Relaxed structures: P41212 MgAs4(100) on I-42d AgAlS2(110)

2 cells of MgAs4(100) on 4 of AgAlS2(110), with [010] along [001]; the film is strained by +1.9% and −4.8% in the plane and +1.8% along its normal. The learned potential PET-MAD placed the film on the substrate, for up to three pairs of terminations. DFT then relaxed up to 6 Å on each side of the interface, with the rest of the substrate held and the rest of the film rigid, and the same atoms of each slab alone.

The interface (36 Ag, 36 Al, 144 As, 36 Mg and 72 S atoms), relaxed in r2SCAN+rVV10:
324
Lattice="-8.083 6.348 0 -9.9708 -12.696 0 0 0 57.6" pbc="T T F"
S -11.866 -8.868 7.213
S -13.415 -2.52 7.213
S -6.881 -2.52 7.213
S -8.43 3.828 7.213
S -15.598 -5.472 7.877
S -9.064 -5.472 7.877
S -10.612 0.876 7.877
S -4.078 0.876 7.877
Ag -11.269 -6.707 8.194
Ag -12.818 -0.359 8.194
Ag -6.284 -0.359 8.194
Ag -7.832 5.989 8.194
Al -13.537 -9.697 8.256
Al -15.086 -3.349 8.256
Al -8.552 -3.349 8.256
Al -10.101 2.999 8.256
Ag -10.991 -9.421 9.512
Ag -12.54 -3.073 9.512
Ag -6.005 -3.073 9.512
Ag -7.554 3.275 9.512
S -14.984 -8.654 9.595
S -8.45 -8.654 9.595
S -9.999 -2.306 9.595
S -3.465 -2.306 9.595
Al -14.776 -6.403 9.734
Al -8.242 -6.403 9.734
Al -9.791 -0.055 9.734
Al -3.257 -0.055 9.734
S -12.665 -5.624 9.984
S -6.131 -5.624 9.984
S -7.68 0.724 9.984
S -1.146 0.724 9.984
S -15.895 -5.724 11.591
S -9.361 -5.724 11.591
S -10.91 0.624 11.591
S -4.375 0.624 11.591
Al -18.049 -6.347 11.777
Al -11.515 -6.347 11.777
Ag -15.549 -3.208 11.787
Ag -9.015 -3.208 11.787
Al -13.063 0.001 11.777
Al -6.529 0.001 11.777
Ag -10.563 3.14 11.787
Ag -4.029 3.14 11.787
S -11.631 -8.601 11.911
S -13.18 -2.253 11.911
S -6.646 -2.253 11.911
S -8.195 4.095 11.911
S -10.871 -11.762 13.608
S -12.42 -5.415 13.608
S -5.886 -5.415 13.608
S -7.435 0.933 13.608
Al -10.745 -9.522 13.786
Ag -14.787 -6.348 13.786
Ag -8.252 -6.348 13.786
Al -12.294 -3.174 13.786
Al -5.76 -3.174 13.786
Ag -9.801 0 13.786
Ag -3.267 0 13.786
Al -7.309 3.174 13.786
S -8.598 -8.868 13.964
S -10.147 -2.52 13.964
S -3.613 -2.52 13.964
S -5.162 3.828 13.964
S -11.865 -8.868 15.626
S -13.414 -2.52 15.626
S -6.88 -2.52 15.626
S -8.429 3.828 15.626
Al -7.478 -9.522 15.804
Ag -11.52 -6.348 15.804
Ag -4.985 -6.348 15.804
Al -9.027 -3.174 15.804
Al -2.493 -3.174 15.804
Ag -6.534 0 15.804
Ag 0 0 15.804
Al -4.042 3.174 15.804
S -15.687 -5.415 15.982
S -9.153 -5.415 15.982
S -10.702 0.933 15.982
S -4.168 0.933 15.982
S -14.913 -8.589 17.644
S -8.379 -8.588 17.644
S -9.927 -2.241 17.644
S -3.393 -2.241 17.644
Ag -10.745 -9.522 17.822
Al -14.787 -6.348 17.822
Al -8.252 -6.348 17.822
Ag -12.294 -3.174 17.822
Ag -5.76 -3.174 17.822
Al -9.801 0 17.822
Al -3.267 0 17.822
Ag -7.309 3.174 17.822
S -12.64 -5.694 18
S -6.106 -5.694 18
S -7.655 0.654 18
S -1.12 0.654 18
S -15.919 -5.664 19.625
S -9.332 -5.684 19.683
S -10.905 0.605 19.722
S -4.379 0.631 19.71
Al -11.472 -6.357 19.785
Al -4.997 -6.346 19.848
Ag -8.99 -3.16 19.824
Al -6.543 0.003 19.849
Ag -10.522 3.134 19.797
Ag -7.517 -9.5 19.884
Ag -4.136 3.198 19.896
Al -8.092 6.334 19.851
S -11.706 -8.59 19.951
S -13.194 -2.248 20.022
S -6.628 -2.244 20.035
S -8.159 4.09 20.042
Ag -14.556 -6.768 21.476
S -12.354 -5.417 21.608
S -10.922 -11.789 21.67
S -5.941 -5.393 21.68
S -7.586 0.897 21.652
Al -10.777 -9.559 21.756
S -8.714 -8.601 21.944
Al -12.255 -3.169 21.858
Al -5.69 -3.153 21.881
Al -7.346 3.144 21.936
S -3.55 -2.472 22.008
S -10.096 -2.414 22.039
Ag -8.402 -6.041 22.124
Ag -3.381 0.15 22.098
Ag -10.054 0.218 22.216
S -5.173 3.6 22.198
S -15.761 -5.362 23.257
Ag -11.036 -6.533 23.424
Ag -6.109 0.042 23.436
S -12.027 -8.946 23.546
Al -8.686 -3.29 23.493
Al -15.456 -3.195 23.527
Al -10.342 2.782 23.456
Ag -12.774 -0.071 23.645
S -13.32 -2.536 23.706
S -6.686 -2.471 23.79
S -8.413 3.794 23.784
Ag -9.939 -12.514 24.072
Al -4.183 2.876 24.128
S -9.037 -5.223 24.468
S -4.039 0.698 24.513
S -10.736 0.962 24.521
Mg -14.917 -6.371 25.219
Mg -10.952 -9.93 25.495
As -12.395 -5.795 25.523
As -8.489 -9.023 25.639
As -7.265 -5.348 26.057
As -5.276 3.948 26.069
As -11.156 -2.294 26.344
As -1.079 0.342 26.326
As -11.738 -7.742 26.781
As -15.751 -4.574 26.897
Mg -3.56 0.485 27.24
As -7.984 -7.36 27.303
As -12.06 -4.277 27.329
Mg -7.535 3.696 27.521
As -8.136 -3.71 27.603
As -12.11 -0.749 27.786
As -13.795 -8.187 27.998
As -6.061 -0.202 28.012
As -10.083 3.031 28.025
As -9.707 -11.41 28.126
As -10.11 -7.211 28.481
As -14.148 -4.004 28.577
As -5.897 -3.748 28.607
As -9.846 -0.49 28.642
As -12.912 -10.214 28.934
As -16.847 -7.019 29.131
As -2.488 -1.292 29.282
As -6.491 1.812 29.28
Mg -9.974 -4.664 29.378
Mg -14.114 -1.489 29.489
As -6.109 -1.672 29.943
Mg -10.544 -9.446 30.013
As -10.141 1.571 29.966
Mg -14.495 -6.254 30.086
As -5.879 -5.335 30.473
As -9.906 -2.156 30.456
As -4.518 2.159 30.731
As -8.597 5.326 30.779
As -12.034 -5.615 30.947
As -8.088 -8.802 30.962
As -3.974 -1.781 31.119
As -7.997 1.403 31.119
As -8.092 -5.236 31.458
As -12.133 -2.062 31.458
As -11.075 -11.543 31.594
As -15.117 -8.369 31.594
As -11.519 -7.699 32.053
As -15.561 -4.525 32.053
Mg -3.958 -4.327 32.149
Mg -7.999 -1.153 32.149
Mg -3.488 0.424 32.721
Mg -7.53 3.598 32.721
As -7.936 -7.289 32.827
As -11.977 -4.115 32.827
As -8.124 -3.627 33.279
As -12.166 -0.453 33.279
As -9.509 -11.21 33.42
As -13.551 -8.036 33.42
As -5.951 -0.216 33.687
As -9.993 2.958 33.687
As -10.083 -7.226 33.939
As -14.125 -4.052 33.939
As -5.908 -3.773 34.206
As -9.949 -0.599 34.206
As -12.893 -10.167 34.342
As -16.935 -6.993 34.342
As -2.479 -1.314 34.792
As -6.521 1.86 34.792
Mg -10.044 -4.682 34.894
Mg -14.086 -1.508 34.894
Mg -10.51 -9.438 35.473
Mg -14.551 -6.264 35.473
As -6.064 -1.719 35.577
As -10.106 1.455 35.577
As -5.876 -5.382 36.026
As -9.917 -2.208 36.026
As -4.491 2.193 36.166
As -8.533 5.367 36.166
As -8.045 -8.797 36.439
As -12.086 -5.623 36.439
As -3.914 -1.788 36.681
As -7.955 1.386 36.681
As -8.092 -5.236 36.954
As -12.133 -2.062 36.954
As -11.075 -11.543 37.09
As -15.117 -8.369 37.09
As -11.519 -7.699 37.549
As -15.561 -4.525 37.549
Mg -3.958 -4.327 37.645
Mg -7.999 -1.153 37.645
Mg -3.488 0.424 38.217
Mg -7.53 3.598 38.217
As -7.936 -7.289 38.324
As -11.977 -4.115 38.324
As -8.124 -3.627 38.775
As -12.166 -0.453 38.775
As -9.509 -11.21 38.916
As -13.551 -8.036 38.916
As -5.951 -0.216 39.184
As -9.993 2.958 39.184
As -10.083 -7.226 39.435
As -14.125 -4.052 39.435
As -5.908 -3.773 39.703
As -9.949 -0.599 39.703
As -12.893 -10.167 39.838
As -16.935 -6.993 39.838
As -2.479 -1.314 40.288
As -6.521 1.86 40.288
Mg -10.044 -4.682 40.39
Mg -14.086 -1.508 40.39
Mg -10.51 -9.438 40.969
Mg -14.551 -6.264 40.969
As -6.064 -1.719 41.073
As -10.106 1.455 41.073
As -5.876 -5.382 41.522
As -9.917 -2.208 41.522
As -4.491 2.193 41.663
As -8.533 5.367 41.663
As -8.045 -8.797 41.935
As -12.086 -5.623 41.935
As -3.914 -1.788 42.177
As -7.955 1.386 42.177
As -8.092 -5.236 42.45
As -12.133 -2.062 42.45
As -11.075 -11.543 42.586
As -15.117 -8.369 42.586
As -11.519 -7.699 43.045
As -15.561 -4.525 43.045
Mg -3.958 -4.327 43.142
Mg -7.999 -1.153 43.142
Mg -3.488 0.424 43.713
Mg -7.53 3.598 43.713
As -7.936 -7.289 43.82
As -11.977 -4.115 43.82
As -8.124 -3.627 44.272
As -12.166 -0.453 44.272
As -9.509 -11.21 44.413
As -13.551 -8.036 44.413
As -5.951 -0.216 44.68
As -9.993 2.958 44.68
As -10.08 -7.254 44.914
As -14.121 -4.08 44.914
As -5.889 -3.772 45.089
As -9.93 -0.598 45.089
As -12.908 -10.156 45.373
As -16.949 -6.982 45.373
Mg -10.023 -4.743 45.851
Mg -14.065 -1.569 45.851
As -2.5 -1.327 45.856
As -6.541 1.847 45.856
Mg -10.542 -9.415 46.536
Mg -14.583 -6.241 46.536
As -6 -1.773 46.521
As -10.042 1.401 46.521
As -5.91 -5.442 46.798
As -9.951 -2.268 46.798
As -4.495 2.179 47.199
As -8.536 5.353 47.199
As -8.032 -8.783 47.337
As -12.074 -5.609 47.337
As -3.939 -1.786 47.759
As -7.98 1.388 47.759
As -8.013 -4.986 47.891
As -12.055 -1.812 47.891
As -11.055 -11.532 48.242
As -15.096 -8.358 48.242
Mg -4.008 -4.492 48.293
Mg -8.049 -1.318 48.293
As -11.534 -7.666 48.603
As -15.575 -4.492 48.603
As -7.977 -7.148 49.114
As -12.019 -3.974 49.114
As -7.514 -3.475 49.754
As -11.555 -0.301 49.754
As -9.464 -11.169 49.907
As -13.506 -7.995 49.907
Mg -9.739 -4.622 50.281
Mg -13.78 -1.448 50.281
As -9.979 -7.274 50.448
As -14.02 -4.1 50.448

The strained slab of P41212 MgAs4(100) alone (144 As and 36 Mg atoms), relaxed in r2SCAN+rVV10:
180
Lattice="-8.083 6.348 0 -9.9708 -12.696 0 0 0 38.4" pbc="T T F"
As -8.206 -8.82 6.655
As -12.219 -5.652 6.66
Mg -10.713 -9.747 6.825
Mg -14.73 -6.564 6.808
As -1.065 0.473 7.344
As -5.103 3.664 7.342
As -8.704 -5.199 7.697
As -12.844 -2.054 7.872
As -11.773 -7.641 7.978
As -15.824 -4.469 7.953
As -8.02 -7.364 8.609
As -12.035 -4.232 8.629
As -7.925 -3.38 8.828
Mg -3.284 0.519 8.821
Mg -7.328 3.697 8.815
As -11.988 -0.22 8.937
As -9.785 -11.347 9.249
As -13.829 -8.163 9.255
As -5.891 -0.192 9.352
As -9.932 2.979 9.36
As -14.213 -4.055 9.736
As -10.169 -7.237 9.764
As -5.802 -3.726 9.961
As -9.808 -0.557 9.959
As -12.819 -10.08 10.326
As -16.858 -6.91 10.329
Mg -14.1 -1.482 10.648
As -2.386 -1.366 10.612
As -6.423 1.809 10.607
Mg -10.048 -4.686 10.655
Mg -10.466 -9.447 11.334
Mg -14.507 -6.273 11.347
As -6.015 -1.655 11.289
As -10.047 1.509 11.292
As -9.885 -2.204 11.746
As -5.853 -5.373 11.752
As -4.455 2.185 12.049
As -8.5 5.359 12.051
As -8.018 -8.788 12.236
As -12.057 -5.611 12.238
As -3.885 -1.797 12.454
As -7.916 1.378 12.455
As -8.075 -5.235 12.747
As -12.117 -2.061 12.747
As -11.059 -11.542 12.882
As -15.101 -8.368 12.882
As -11.503 -7.698 13.341
As -15.544 -4.524 13.341
Mg -3.941 -4.326 13.438
Mg -7.982 -1.152 13.438
Mg -3.472 0.425 14.01
Mg -7.513 3.599 14.01
As -7.919 -7.288 14.116
As -11.96 -4.114 14.116
As -8.108 -3.626 14.568
As -12.149 -0.452 14.568
As -9.493 -11.208 14.709
As -13.534 -8.034 14.709
As -5.935 -0.215 14.976
As -9.976 2.959 14.976
As -10.067 -7.225 15.228
As -14.108 -4.051 15.228
As -5.891 -3.772 15.495
As -9.933 -0.598 15.495
As -12.877 -10.166 15.631
As -16.918 -6.992 15.631
As -2.463 -1.313 16.081
As -6.504 1.861 16.081
Mg -10.027 -4.681 16.182
Mg -14.069 -1.507 16.182
Mg -10.493 -9.436 16.762
Mg -14.535 -6.262 16.762
As -6.048 -1.717 16.865
As -10.089 1.457 16.865
As -5.859 -5.381 17.315
As -9.9 -2.207 17.315
As -4.475 2.195 17.455
As -8.516 5.369 17.455
As -8.028 -8.796 17.727
As -12.07 -5.622 17.727
As -3.897 -1.786 17.97
As -7.939 1.388 17.97
As -8.075 -5.235 18.243
As -12.117 -2.061 18.243
As -11.059 -11.542 18.378
As -15.101 -8.368 18.378
As -11.503 -7.698 18.838
As -15.544 -4.524 18.838
Mg -3.941 -4.326 18.934
Mg -7.982 -1.152 18.934
Mg -3.472 0.425 19.506
Mg -7.513 3.599 19.506
As -7.919 -7.288 19.612
As -11.96 -4.114 19.612
As -8.108 -3.626 20.064
As -12.149 -0.452 20.064
As -9.493 -11.208 20.205
As -13.534 -8.034 20.205
As -5.935 -0.215 20.472
As -9.976 2.959 20.472
As -10.067 -7.225 20.724
As -14.108 -4.051 20.724
As -5.891 -3.772 20.991
As -9.933 -0.598 20.991
As -12.877 -10.166 21.127
As -16.918 -6.992 21.127
As -2.463 -1.313 21.577
As -6.504 1.861 21.577
Mg -10.027 -4.681 21.678
Mg -14.069 -1.507 21.678
Mg -10.493 -9.436 22.258
Mg -14.535 -6.262 22.258
As -6.048 -1.717 22.361
As -10.089 1.457 22.361
As -5.859 -5.381 22.811
As -9.9 -2.207 22.811
As -4.475 2.195 22.951
As -8.516 5.369 22.951
As -8.028 -8.796 23.224
As -12.07 -5.622 23.224
As -3.897 -1.786 23.466
As -7.939 1.388 23.466
As -8.075 -5.235 23.739
As -12.117 -2.061 23.739
As -11.059 -11.542 23.875
As -15.101 -8.368 23.875
As -11.503 -7.698 24.334
As -15.544 -4.524 24.334
Mg -3.941 -4.326 24.43
Mg -7.982 -1.152 24.43
Mg -3.472 0.425 25.002
Mg -7.513 3.599 25.002
As -7.919 -7.288 25.109
As -11.96 -4.114 25.109
As -8.108 -3.626 25.56
As -12.149 -0.452 25.56
As -9.493 -11.208 25.701
As -13.534 -8.034 25.701
As -5.935 -0.215 25.968
As -9.976 2.959 25.968
As -10.063 -7.253 26.203
As -14.105 -4.079 26.203
As -5.872 -3.771 26.378
As -9.914 -0.597 26.378
As -12.891 -10.154 26.662
As -16.933 -6.98 26.662
Mg -10.007 -4.742 27.14
Mg -14.048 -1.568 27.14
As -2.483 -1.326 27.144
As -6.524 1.848 27.144
Mg -10.525 -9.413 27.824
Mg -14.567 -6.239 27.824
As -5.984 -1.772 27.81
As -10.025 1.402 27.81
As -5.893 -5.441 28.087
As -9.935 -2.267 28.087
As -4.478 2.18 28.488
As -8.52 5.354 28.488
As -8.016 -8.782 28.626
As -12.057 -5.608 28.626
As -3.922 -1.784 29.048
As -7.963 1.39 29.048
As -7.997 -4.985 29.18
As -12.038 -1.811 29.18
As -11.038 -11.53 29.53
As -15.08 -8.357 29.53
Mg -3.991 -4.49 29.581
Mg -8.033 -1.316 29.581
As -11.517 -7.665 29.892
As -15.559 -4.491 29.892
As -7.961 -7.147 30.402
As -12.002 -3.973 30.402
As -7.497 -3.474 31.043
As -11.539 -0.3 31.043
As -9.448 -11.168 31.195
As -13.489 -7.994 31.195
Mg -9.722 -4.62 31.57
Mg -13.764 -1.446 31.57
As -9.962 -7.273 31.736
As -14.004 -4.099 31.736

The interface (36 Ag, 36 Al, 144 As, 36 Mg and 72 S atoms), relaxed in r2SCAN+rVV10:
324
Lattice="-8.083 6.348 0 -9.9708 -12.696 0 0 0 57.6" pbc="T T F"
S -11.866 -8.868 6.575
S -13.415 -2.52 6.575
S -6.881 -2.52 6.575
S -8.43 3.828 6.575
S -15.598 -5.472 7.239
S -9.064 -5.472 7.239
S -10.612 0.876 7.239
S -4.078 0.876 7.239
Al -13.537 -9.697 7.618
Ag -11.269 -6.707 7.556
Al -15.086 -3.349 7.618
Al -8.552 -3.349 7.618
Ag -12.818 -0.359 7.556
Ag -6.284 -0.359 7.556
Al -10.101 2.999 7.618
Ag -7.832 5.989 7.556
Ag -10.991 -9.421 8.875
Ag -12.54 -3.073 8.875
Ag -6.005 -3.073 8.875
Ag -7.554 3.275 8.875
S -14.984 -8.654 8.958
S -8.45 -8.654 8.958
S -9.999 -2.306 8.958
S -3.465 -2.306 8.958
Al -14.776 -6.403 9.097
Al -8.242 -6.403 9.097
Al -9.791 -0.055 9.097
Al -3.257 -0.055 9.097
S -12.665 -5.624 9.347
S -6.131 -5.624 9.347
S -7.68 0.724 9.347
S -1.146 0.724 9.347
S -15.895 -5.724 10.954
S -9.361 -5.724 10.954
S -10.91 0.624 10.954
S -4.375 0.624 10.954
Al -18.049 -6.347 11.14
Al -11.515 -6.347 11.14
Ag -15.549 -3.208 11.15
Ag -9.015 -3.208 11.15
Al -13.063 0.001 11.14
Al -6.529 0.001 11.14
Ag -10.563 3.14 11.15
Ag -4.029 3.14 11.15
S -11.631 -8.601 11.274
S -13.18 -2.253 11.274
S -6.646 -2.253 11.274
S -8.195 4.095 11.274
S -10.871 -11.762 12.971
S -12.42 -5.415 12.971
S -5.886 -5.415 12.971
S -7.435 0.933 12.971
Al -10.745 -9.522 13.149
Ag -14.787 -6.348 13.149
Ag -8.252 -6.348 13.149
Al -12.294 -3.174 13.149
Al -5.76 -3.174 13.149
Ag -9.801 0 13.149
Ag -3.267 0 13.149
Al -7.309 3.174 13.149
S -8.598 -8.868 13.327
S -10.147 -2.52 13.327
S -3.613 -2.52 13.327
S -5.162 3.828 13.327
S -11.865 -8.868 14.989
S -13.414 -2.52 14.989
S -6.88 -2.52 14.989
S -8.429 3.828 14.989
Al -7.478 -9.522 15.167
Ag -11.52 -6.348 15.167
Ag -4.985 -6.348 15.167
Al -9.027 -3.174 15.167
Al -2.493 -3.174 15.167
Ag -6.534 0 15.167
Ag 0 0 15.167
Al -4.042 3.174 15.167
S -15.687 -5.415 15.345
S -9.153 -5.415 15.345
S -10.702 0.933 15.345
S -4.168 0.933 15.345
S -14.913 -8.589 17.007
S -8.379 -8.588 17.007
S -9.927 -2.241 17.007
S -3.393 -2.241 17.007
Ag -10.745 -9.522 17.185
Al -14.787 -6.348 17.185
Al -8.252 -6.348 17.185
Ag -12.294 -3.174 17.185
Ag -5.76 -3.174 17.185
Al -9.801 0 17.185
Al -3.267 0 17.185
Ag -7.309 3.174 17.185
S -12.64 -5.694 17.362
S -6.106 -5.694 17.362
S -7.655 0.654 17.362
S -1.12 0.654 17.362
S -15.924 -5.653 18.99
S -9.359 -5.688 19.042
S -4.423 0.675 19.016
S -10.893 0.577 19.091
Ag -10.505 3.1 19.128
Al -9.982 -12.683 19.222
Al -11.502 -6.368 19.173
Ag -9.029 -3.143 19.219
Al -13.07 -0.027 19.195
Al -6.565 -0.011 19.207
Ag -7.521 -9.481 19.267
S -11.709 -8.603 19.329
Ag -4.152 3.233 19.305
S -13.188 -2.276 19.397
S -6.641 -2.254 19.385
S -8.167 4.115 19.405
S -10.916 -11.758 21.046
Ag -14.686 -6.494 21.031
S -12.374 -5.464 21.034
S -5.954 -5.426 20.997
S -7.589 0.921 21.001
Al -10.783 -9.52 21.162
Al -12.276 -3.214 21.246
Al -5.682 -3.193 21.215
S -3.541 -2.505 21.34
Ag -3.403 0.161 21.259
Al -7.344 3.163 21.283
S -8.695 -8.661 21.368
Ag -8.487 -6.091 21.447
S -10.111 -2.488 21.466
Ag -10.006 0.134 21.588
S -5.2 3.752 21.584
Ag -6.092 -0.085 22.701
Al -8.64 -3.57 22.753
Ag -12.738 -0.206 22.844
Al -10.385 2.702 22.783
S -12.02 -8.811 22.95
S -15.968 -5.38 22.917
Ag -11.09 -6.152 23.09
Al -15.546 -3.193 23.076
S -13.347 -2.636 23.11
S -6.718 -2.541 23.095
S -8.443 3.7 23.158
Ag -0.235 -0.082 23.418
Al -4.105 2.84 23.352
S -3.984 0.689 23.628
S -8.813 -5.422 23.846
S -10.8 0.899 23.869
Mg -14.628 -6.15 24.695
Mg -10.714 -9.462 24.889
As -8.224 -8.709 25.261
As -12.217 -5.387 25.315
As -15.077 -8.605 25.485
As -1.236 0.797 25.703
As -11.752 -7.507 26.31
As -15.85 -4.485 26.333
As -7.37 3.9 26.562
As -3.456 0.884 26.76
Mg -7.788 -6.845 27.135
Mg -11.804 -3.686 27.271
As -13.803 -8.142 27.502
As -9.778 -11.44 27.598
As -10.17 -7.499 28.102
As -14.255 -4.33 28.112
As -7.09 2.051 28.17
As -7.312 -4.451 28.298
As -11.405 -1.253 28.296
As -7.256 5.428 28.49
As -3.284 -0.783 28.579
As -3.227 2.473 28.584
As -9.308 2.135 28.845
As -5.524 -1.222 28.851
As -6.745 -8.553 29.03
As -10.742 -5.401 29.064
As -5.114 -4.669 29.405
As -9.188 -1.457 29.359
Mg -10.729 -9.656 29.613
Mg -14.818 -6.491 29.602
As -12.719 -1.876 30.243
Mg -5.174 1.486 30.198
Mg -9.239 4.649 30.189
As -8.642 -5.012 30.262
As -8.361 -8.912 30.779
As -12.405 -5.751 30.764
As -5.349 -2.662 30.849
As -9.35 0.591 30.771
As -1.135 0.834 31.125
As -5.187 4.013 31.134
As -5.277 -6.146 31.331
As -9.324 -2.923 31.306
As -11.684 -7.874 31.631
As -15.725 -4.7 31.631
As -3.092 -2.746 31.767
As -7.133 0.428 31.767
As -3.293 0.908 32.226
As -7.335 4.082 32.226
Mg -7.739 -6.816 32.323
Mg -11.781 -3.642 32.323
Mg -7.277 -2.06 32.894
Mg -11.318 1.114 32.894
As -9.674 -11.383 33.001
As -13.716 -8.209 33.001
As -10.113 -7.524 33.452
As -14.155 -4.351 33.452
As -3.139 -1.145 33.593
As -7.181 2.029 33.593
As -7.314 -4.604 33.861
As -11.356 -1.43 33.861
As -3.174 2.415 34.112
As -7.216 5.589 34.112
As -6.739 -8.58 34.38
As -10.78 -5.406 34.38
As -5.366 -1.012 34.515
As -9.407 2.162 34.515
As -5.163 -4.666 34.966
As -9.204 -1.492 34.966
Mg -10.683 -9.639 35.067
Mg -14.725 -6.466 35.067
Mg -5.222 1.477 35.646
Mg -9.263 4.651 35.646
As -8.747 -5.07 35.75
As -12.789 -1.896 35.75
As -8.31 -8.93 36.199
As -12.351 -5.756 36.199
As -5.32 -2.615 36.34
As -9.361 0.559 36.34
As -1.142 0.849 36.612
As -5.184 4.023 36.612
As -5.283 -6.172 36.854
As -9.324 -2.998 36.854
As -11.684 -7.874 37.127
As -15.725 -4.7 37.127
As -3.092 -2.746 37.263
As -7.133 0.428 37.263
As -3.293 0.908 37.722
As -7.335 4.082 37.722
Mg -7.739 -6.816 37.819
Mg -11.781 -3.642 37.819
Mg -7.277 -2.06 38.39
Mg -11.318 1.114 38.39
As -9.674 -11.383 38.497
As -13.716 -8.209 38.497
As -10.113 -7.524 38.949
As -14.155 -4.351 38.949
As -3.139 -1.145 39.09
As -7.181 2.029 39.09
As -7.314 -4.604 39.357
As -11.356 -1.43 39.357
As -3.174 2.415 39.609
As -7.216 5.589 39.609
As -6.739 -8.58 39.876
As -10.78 -5.406 39.876
As -5.366 -1.012 40.011
As -9.407 2.162 40.011
As -5.163 -4.666 40.462
As -9.204 -1.492 40.462
Mg -10.683 -9.639 40.563
Mg -14.725 -6.466 40.563
Mg -5.222 1.477 41.143
Mg -9.263 4.651 41.143
As -8.747 -5.07 41.246
As -12.789 -1.896 41.246
As -8.31 -8.93 41.696
As -12.351 -5.756 41.696
As -5.32 -2.615 41.836
As -9.361 0.559 41.836
As -1.142 0.849 42.108
As -5.184 4.023 42.108
As -5.283 -6.172 42.35
As -9.324 -2.998 42.35
As -11.684 -7.874 42.624
As -15.725 -4.7 42.624
As -3.092 -2.746 42.759
As -7.133 0.428 42.759
As -3.293 0.908 43.218
As -7.335 4.082 43.218
Mg -7.739 -6.816 43.315
Mg -11.781 -3.642 43.315
Mg -7.277 -2.06 43.886
Mg -11.318 1.114 43.886
As -9.674 -11.383 43.993
As -13.716 -8.209 43.993
As -10.113 -7.524 44.445
As -14.155 -4.351 44.445
As -3.139 -1.145 44.586
As -7.181 2.029 44.586
As -7.314 -4.604 44.853
As -11.356 -1.43 44.853
As -3.169 2.418 45.084
As -7.21 5.592 45.084
As -6.76 -8.585 45.418
As -10.801 -5.411 45.418
As -5.372 -0.95 45.424
As -9.413 2.224 45.424
As -5.138 -4.749 45.918
As -9.18 -1.575 45.918
Mg -10.713 -9.655 46.062
Mg -14.755 -6.481 46.062
Mg -5.202 1.556 46.619
Mg -9.243 4.73 46.619
As -8.725 -5.107 46.781
As -12.766 -1.933 46.781
As -5.276 -2.639 47.134
As -9.317 0.535 47.134
As -8.298 -8.984 47.249
As -12.339 -5.81 47.249
As -1.185 0.867 47.643
As -5.226 4.041 47.643
As -5.325 -6.181 47.863
As -9.367 -3.007 47.863
As -11.769 -7.968 47.954
As -15.811 -4.794 47.954
As -3.105 -2.7 48.091
As -7.147 0.474 48.091
As -3.37 0.92 48.666
As -7.411 4.094 48.666
Mg -7.107 -1.987 48.969
Mg -11.149 1.187 48.969
As -9.625 -11.381 49.476
As -13.667 -8.207 49.476
As -3.495 -1.216 49.956
As -7.537 1.958 49.956
As -3.118 2.384 50.584
As -7.159 5.558 50.584
Mg -5.351 1.071 51.039
Mg -9.392 4.245 51.039
As -5.579 -1.507 51.076
As -9.621 1.667 51.076
